Orthorhombic Cs2GeF2Br3Cl from first principles

Cs2GeF2Br3Cl was built from Cs2GeF2Cl4 (I4/mmm; itself a constructed crystal) by replacing 75% of the Cl by Br in an ordered pattern.

How was it computed?
The geometry is from HSE06 (VASP, 520 eV cutoff) under symmetry constraints. Values from r2SCAN (VASP) and the machine-learned potential PET-MAD-S 1.6 follow a separate relaxation.

Computing times, on virtual CPUs of a shared Intel Xeon server
Method | k-points | One run
HSE06 (VASP) | 2×2×2 | 6 min on 2 CPUs
r2SCAN (VASP) | 5×5×5 | 4.5 min on 6 CPUs
rMS-RPBEl (VASP) | 5×5×5 | 5.8 min on 4 CPUs
DD-RSH-CAM (VASP) | 3×3×3 | 3.6 min on 16 CPUs
PET-MAD-S 1.6 | n/a | under 1 s on 1 CPU
One run is the wall time to compute the 9-atom cell from scratch, at fixed geometry with those k-points, plus any analysis of its bands, orbitals and charges, which differs between methods. One run of DD-RSH-CAM (VASP) leaves out the run for its permittivity. Semilocal runs correct the energies, forces and stresses of HSE06 (VASP) for a coarse k-mesh, and a single run's time leaves them out.

A machine-learned potential finds that this structure, once disturbed, distorts and gains at least 6 meV per atom. The formation energy's elemental references include the Br2 molecule. The HSE06 k-mesh is coarse, which can put its gap about 0.05 eV off.

Where are the atoms?
The crystal is orthorhombic (Fmm2). Its primitive cell in extended XYZ format, in Å:
9
Lattice="-3.7985 3.7985 5.2546 3.7985 -3.7985 5.2546 3.7128 3.7128 -5.2546" pbc="T T T"
F 0.016 -0.016 1.797
F 0.016 -0.016 8.712
Br 1.766 1.742 0
Br 1.971 1.946 5.255
Br 2.061 -2.061 5.255
Cl -2.148 2.148 5.255
Ge -3.773 3.773 5.255
Cs -0.04 3.753 2.627
Cs 3.758 -0.046 2.627

What does the calculation predict?
Method | Band gap (eV) | Formation energy (eV/atom) | Volume per atom (Å³) | Harmonic-mean electron mass (m_e)
HSE06 | 3.68 | −1.824 | 32.94 | n/a
r2SCAN | 2.61 | −1.949 | 31.54 | 0.680
PET-MAD-S 1.6 | n/a | −1.948 | 31.37 | n/a

In HSE06 the gap is direct; the valence edge is mainly Br p; the conduction edge is mainly Ge s and Br p. The hybrid DD-RSH-CAM in the program VASP disagrees on the band gap, giving 5.78 eV.

What is known of its stability?
At 0 K, PET-MAD-S 1.6 finds it unstable, with imaginary vibration at the zone centre (down to 25i cm⁻¹).